Relaxed structures: CoSi2 on Si(110), with segregated As

The contact is strained to fit the semiconductor's face, in one or more orientations, and the learned potential PET-MAD chose the terminations. DFT then relaxed each cell, with the semiconductor's middle held.

A periodic cell with two interfaces (As2Co16Si82), relaxed in r2SCAN:
100
Lattice="3.8464 5.4397 0 -3.8464 5.4397 0 -1.9491 -2.7949 39.9724" pbc="T T T"
Si -1.923 2.72 0
Si 1.923 2.72 0
Si 0 4.08 0
Si 0 9.519 0
Si 0 0 1.923
Si 0 5.44 1.923
Si -1.923 6.8 1.923
Si 1.923 6.8 1.923
Si -1.923 2.72 3.846
Si 1.923 2.72 3.846
Si 0 4.08 3.846
Si 0 9.519 3.846
Si -3.849 5.424 5.776
Si 0 5.423 5.777
Si -1.924 6.786 5.758
Si 1.922 6.79 5.762
Si -1.928 2.692 7.684
Si -0.009 4.057 7.7
Si -1.927 8.143 7.674
Si 0.002 9.498 7.698
Si -1.93 6.716 9.538
Si -3.87 5.389 9.64
Si 0.01 5.388 9.642
Si 1.917 6.764 9.592
Si -1.931 2.655 11.514
As -1.929 8.101 11.474
Si -3.81 4.165 11.662
Si -0.053 4.162 11.664
Co -0.008 0.027 13.545
Co -0.02 5.466 13.545
Si -1.937 1.448 13.554
Si -1.937 6.85 13.574
Si -1.938 4.363 13.718
Si 1.909 4.413 13.752
Si -0.021 1.526 15.328
Co 1.91 2.868 15.332
Si -0.008 6.966 15.328
Co -1.938 2.873 15.358
Si -3.859 4.176 15.466
Si -0.018 4.172 15.466
Co -0.017 0.173 17.221
Si -1.941 1.462 17.236
Si -1.939 4.274 17.233
Si 1.907 4.263 17.228
Co -0.014 5.611 17.219
Si -1.938 6.909 17.222
Si -0.015 1.567 19.071
Co -1.94 2.868 19.073
Co 1.908 2.867 19.067
Si -3.863 4.188 19.065
Si -0.017 4.189 19.066
Si -0.017 7 19.067
Co -0.018 0.144 20.896
Si -1.941 1.464 20.9
Si -1.939 4.281 20.902
Si 1.905 4.274 20.907
Co -0.016 5.582 20.901
Si -1.941 6.905 20.899
Si -0.017 1.538 22.74
Co -1.941 2.877 22.75
Si -3.865 4.168 22.729
Si -0.016 4.176 22.742
Si -0.017 6.967 22.744
Co 1.908 2.876 22.752
Si -1.937 1.432 24.502
Si -1.943 6.868 24.503
Co -0.017 0.127 24.613
Si -1.947 4.219 24.646
Si 1.913 4.22 24.646
Co -0.015 5.561 24.639
Si -0.017 7.1 26.223
Si -0.017 1.612 26.256
Co -1.934 2.714 26.429
Co 1.9 2.713 26.429
Si -3.863 4.134 26.413
Si -0.017 4.097 26.394
Si -1.896 1.399 28.307
Si -1.987 6.836 28.305
Si -3.866 5.327 28.456
As -0.018 5.333 28.496
Si -1.961 2.616 30.331
Si -1.926 8.055 30.329
Si -0.02 3.942 30.431
Si -3.867 3.991 30.376
Si -1.939 1.277 32.27
Si -3.868 5.35 32.288
Si -0.021 5.363 32.298
Si -1.95 6.716 32.269
Si -1.947 2.635 34.196
Si -3.869 4.001 34.207
Si -0.022 3.998 34.211
Si -1.944 8.074 34.196
Si -1.949 1.285 36.126
Si -3.872 5.365 36.126
Si -0.026 5.365 36.126
Si -1.949 6.725 36.126
Si -1.949 2.645 38.049
Si -3.872 4.005 38.049
Si -0.026 4.005 38.049
Si -1.949 8.084 38.049

A periodic cell with two interfaces (As2Co24Si124), relaxed in r2SCAN:
150
Lattice="3.8464 5.4397 0 -7.6929 5.4397 0 -3.2741 0.8206 40.122" pbc="T T T"
Si -1.923 2.72 0
Si 1.923 2.72 0
Si -3.846 4.08 0
Si 0 4.08 0
Si -1.923 8.159 0
Si -3.846 9.519 0
Si -1.923 1.36 1.923
Si -7.693 5.44 1.923
Si -3.846 5.44 1.923
Si 0 5.44 1.923
Si -5.77 6.8 1.923
Si -1.923 6.8 1.923
Si -1.923 2.72 3.846
Si -3.846 4.08 3.846
Si 0 4.08 3.846
Si -5.77 8.159 3.846
Si -1.923 8.159 3.846
Si -3.846 9.519 3.846
Si -3.848 5.455 5.746
Si -1.926 1.351 5.76
Si -7.696 5.433 5.779
Si -0.005 5.434 5.77
Si -5.776 6.806 5.779
Si -1.918 6.804 5.767
Si -3.837 4.082 7.641
Si -1.931 2.705 7.677
Si -0.018 4.07 7.69
Si -5.782 8.164 7.71
Si -1.916 8.175 7.682
Si -3.848 9.512 7.708
Si -3.834 5.529 9.477
Si -1.938 1.306 9.565
Si -7.71 5.427 9.633
Si -0.022 5.411 9.617
Si -5.785 6.797 9.633
Si -1.889 6.827 9.605
As -3.75 4.189 11.405
Si -1.978 2.529 11.547
Si -0.081 4.01 11.512
Si -1.876 8.217 11.506
Si -5.832 8.101 11.593
Si -3.815 9.557 11.593
Co -3.552 5.129 13.549
Si -8.128 5.657 13.541
Co -4.819 8.805 13.54
Co -2.27 1.605 13.58
Si 0.943 4.795 13.605
Si -5.397 6.537 13.562
Si -2.905 7.375 13.613
Si -1.674 3.835 13.746
Si -4.159 2.856 13.756
Co -6.764 6.082 15.313
Si -0.965 2.004 15.449
Co -0.333 4.271 15.446
Si -4.848 4.718 15.422
Si -2.279 5.638 15.43
Si 0.275 6.512 15.449
Si -6.117 8.354 15.389
Si -3.551 9.249 15.401
Co -1.654 7.878 15.462
Si -8.043 5.628 17.238
Si -5.48 6.526 17.233
Co -4.843 8.797 17.25
Co -2.261 1.537 17.282
Si -4.17 2.904 17.284
Si -1.671 3.81 17.282
Si 0.975 4.72 17.303
Co -3.567 5.179 17.27
Si -2.959 7.443 17.304
Si -0.969 1.991 19.132
Co -0.359 4.263 19.123
Si -4.873 4.729 19.114
Si -2.257 5.619 19.123
Co -6.764 6.082 19.099
Si 0.267 6.536 19.13
Co -1.629 7.896 19.128
Si -6.138 8.356 19.117
Si -3.54 9.243 19.109
Co -2.277 1.545 20.99
Si -4.17 2.896 20.976
Si -1.654 3.822 20.981
Si 0.942 4.709 20.974
Co -3.565 5.17 20.96
Si -8.072 5.634 20.958
Si -5.463 6.528 20.959
Si -2.937 7.446 20.966
Co -4.835 8.803 20.967
Co -0.351 4.268 22.844
Si -4.87 4.722 22.808
Si -2.239 5.62 22.788
Co -6.78 6.087 22.811
Co -1.627 7.886 22.824
Si -6.168 8.345 22.789
Si -3.526 9.253 22.811
Si -0.999 1.996 22.855
Si 0.286 6.538 22.86
Co -3.54 5.187 24.637
Si -8.073 5.62 24.649
Si -5.472 6.55 24.649
Si -4.196 2.905 24.676
Si -1.643 3.816 24.697
Si 0.92 4.709 24.71
Si -2.913 7.427 24.668
Co -4.862 8.792 24.653
Co -2.276 1.542 24.785
Si -4.881 4.769 26.347
Si -3.523 9.227 26.356
Si -2.291 5.688 26.488
Co -6.772 6.018 26.524
Si 0.203 6.527 26.539
Si -6.136 8.268 26.498
Co -0.377 4.259 26.564
Si -8.607 7.406 26.561
Co -1.642 7.935 26.554
Si -1.38 3.505 28.515
Si 0.634 4.963 28.514
Si -3.321 4.843 28.601
Si -7.065 5.092 28.56
Si -5.117 9.052 28.597
As -5.293 3.432 28.702
Si -3.307 6.231 30.505
Si -7.104 6.314 30.546
Si 0.588 6.264 30.479
Si -9.025 7.634 30.478
Si -5.174 7.651 30.494
Si -1.363 7.532 30.635
Si -1.348 3.549 32.406
Si -7.112 4.918 32.44
Si -3.281 4.887 32.434
Si -5.179 8.992 32.424
Si -7.107 10.34 32.406
Si -5.207 3.538 32.474
Si 0.58 6.255 34.341
Si -9.04 7.63 34.339
Si -5.192 7.629 34.348
Si -7.117 6.27 34.36
Si -3.279 6.256 34.352
Si -1.349 7.606 34.373
Si -5.197 3.54 36.276
Si -1.351 3.54 36.276
Si -7.12 4.9 36.276
Si -3.274 4.9 36.276
Si -5.197 8.98 36.276
Si -7.12 10.34 36.276
Si -7.12 6.26 38.199
Si -3.274 6.26 38.199
Si 0.572 6.26 38.199
Si -9.044 7.62 38.199
Si -5.197 7.62 38.199
Si -1.351 7.62 38.199

A periodic cell with two interfaces (As4Co30Si172), relaxed in r2SCAN:
206
Lattice="0 5.4397 0 -15.3857 0 0 6.3757 -0.0117 40.9259" pbc="T T T"
Si -13.462 2.72 0
Si -9.616 2.72 0
Si -5.77 2.72 0
Si -1.923 2.72 0
Si -11.539 4.08 0
Si -7.693 4.08 0
Si -3.846 4.08 0
Si 0 4.08 0
Si -11.539 0 1.923
Si -7.693 0 1.923
Si -3.846 0 1.923
Si 0 0 1.923
Si -13.462 1.36 1.923
Si -9.616 1.36 1.923
Si -5.77 1.36 1.923
Si -1.923 1.36 1.923
Si -13.462 2.72 3.846
Si -9.616 2.72 3.846
Si -5.77 2.72 3.846
Si -1.923 2.72 3.846
Si -11.539 4.08 3.846
Si -7.693 4.08 3.846
Si -3.846 4.08 3.846
Si 0 4.08 3.846
Si -11.537 0 5.767
Si -7.693 0.009 5.769
Si -0.011 0.006 5.754
Si -13.466 1.349 5.757
Si -9.614 1.37 5.772
Si -5.775 1.366 5.775
Si -1.932 1.362 5.78
Si -3.855 5.435 5.771
Si -13.479 2.716 7.664
Si -9.608 2.744 7.69
Si -5.786 2.705 7.716
Si -1.929 2.719 7.714
Si -11.56 4.067 7.678
Si -7.686 4.099 7.695
Si -3.859 4.059 7.684
Si -0.005 4.073 7.66
Si -11.556 0.035 9.55
Si 0 0.051 9.525
Si -9.628 1.328 9.553
Si -5.772 1.345 9.644
Si -1.949 1.328 9.624
Si -13.464 1.404 9.609
Si -3.856 5.417 9.587
As -7.713 5.333 9.759
As -0.095 4.06 11.415
Si -9.874 2.536 11.511
Si -13.406 2.797 11.513
Si -3.726 4.07 11.479
Si -11.509 4.181 11.474
Si -1.954 2.532 11.638
Si -5.68 2.68 11.589
Si -7.788 3.607 11.988
Si -5.498 1.723 13.739
Si -10.603 1.874 13.702
Si 1.938 1.914 13.701
Si -10.851 4.761 13.715
Si -3.368 4.921 13.669
Si -0.342 4.879 13.705
Si -3.085 1.942 13.792
Si -0.531 1.935 13.787
Si -8.376 4.955 13.804
Si -8.174 2.071 13.914
Si 2.045 4.749 13.949
Si -5.765 4.676 13.969
Co -1.821 0.524 14.98
Co -12.049 0.75 15.016
Co -4.368 3.307 15.031
Co 0.713 3.337 15.038
Co -6.957 0.675 15.147
Co -9.586 3.426 15.054
Si -3.088 1.956 16.429
Si -0.557 1.963 16.418
Si -3.105 4.681 16.431
Si 2.02 4.752 16.449
Si -10.807 2.048 16.461
Si -5.667 2.018 16.492
Si 2.023 2.027 16.459
Si -8.257 2.066 16.469
Si -8.254 4.723 16.484
Si -5.663 4.691 16.476
Si -0.55 4.693 16.451
Si -10.817 4.777 16.454
Co -1.825 3.328 17.745
Co -4.37 0.625 17.758
Co 0.731 0.647 17.752
Co -9.525 0.675 17.777
Co -12.095 3.403 17.766
Co -6.958 3.371 17.791
Si -10.815 2.037 19.111
Si -8.231 2.001 19.137
Si -5.663 1.986 19.118
Si -3.111 1.992 19.115
Si -0.539 2 19.109
Si 2.012 2.024 19.104
Si -10.8 4.741 19.121
Si -8.242 4.746 19.125
Si -5.669 4.726 19.128
Si -3.096 4.7 19.103
Si -0.553 4.717 19.101
Si 2.011 4.743 19.12
Co -12.087 0.667 20.444
Co -6.946 0.634 20.472
Co -1.828 0.644 20.45
Co -9.516 3.372 20.457
Co -4.388 3.359 20.453
Co 0.732 3.377 20.454
Si -10.792 2.002 21.799
Si -8.236 2.002 21.792
Si -5.661 1.992 21.803
Si -3.11 2.001 21.8
Si -0.557 2.024 21.788
Si 2.025 2.024 21.786
Si -10.799 4.747 21.779
Si -8.221 4.697 21.813
Si -5.672 4.702 21.812
Si -3.114 4.732 21.781
Si -0.543 4.744 21.793
Si 2.013 4.752 21.786
Co -9.494 0.633 23.15
Co 0.732 0.681 23.139
Co -1.835 3.394 23.138
Co 3.306 3.387 23.126
Co -4.389 0.636 23.157
Co -6.95 3.322 23.167
Si -10.786 2.031 24.423
Si -3.1 2.017 24.446
Si 2.006 2.073 24.444
Si -10.782 4.701 24.441
Si 2.01 4.736 24.432
Si -8.21 1.956 24.489
Si -5.68 1.954 24.491
Si -0.546 2.051 24.456
Si -8.228 4.686 24.478
Si -5.672 4.687 24.459
Si -3.103 4.744 24.46
Si -0.557 4.772 24.452
Co 3.31 0.689 25.77
Co -6.943 0.52 25.936
Co -1.788 0.741 25.895
Co -9.481 3.313 25.892
Co -4.409 3.328 25.864
Co 0.681 3.434 25.857
Si -10.889 4.682 26.944
Si 2.08 2.07 27.004
Si -3.079 4.739 26.96
Si -8.194 1.948 27.128
Si -5.638 1.923 27.12
Si 1.892 4.953 27.111
Si -10.612 1.725 27.182
Si -3.164 1.936 27.208
Si -0.36 1.893 27.203
Si -0.593 4.758 27.205
Si -5.465 4.867 27.205
Si -8.495 4.932 27.258
Si 2.459 3.604 28.933
Si -7.107 2.537 29.29
Si 4.569 2.681 29.332
Si 0.372 2.539 29.407
Si -3.154 2.794 29.408
Si -8.871 4.082 29.446
As -5.236 4.048 29.496
Si -1.261 4.185 29.451
As 2.527 5.332 31.164
Si -7.095 1.325 31.3
Si 4.468 1.346 31.28
Si -3.224 1.399 31.311
Si -9.004 5.418 31.342
Si -5.147 0.044 31.389
Si -1.313 0.034 31.376
Si 0.614 1.33 31.367
Si -7.079 2.715 33.211
Si 0.628 2.742 33.234
Si 4.447 2.703 33.209
Si -9.01 4.055 33.242
Si -1.325 4.062 33.246
Si 2.549 4.098 33.231
Si -3.243 2.711 33.257
Si -5.155 4.07 33.26
Si -7.088 1.354 35.144
Si 4.455 1.359 35.149
Si -5.167 -0.003 35.17
Si -1.307 -0.008 35.159
Si 2.536 0.003 35.158
Si -3.237 1.342 35.165
Si 0.615 1.363 35.151
Si -9.011 5.428 35.156
Si -7.087 2.708 37.079
Si -3.24 2.708 37.079
Si 0.606 2.708 37.079
Si 4.453 2.708 37.079
Si -9.01 4.068 37.079
Si -5.164 4.068 37.079
Si -1.317 4.068 37.079
Si 2.529 4.068 37.079
Si -7.087 1.348 39.003
Si -3.24 1.348 39.003
Si 0.606 1.348 39.003
Si 4.452 1.348 39.003
Si -9.01 5.428 39.003
Si -5.164 5.428 39.003
Si -1.317 5.428 39.003
Si 2.529 5.428 39.003
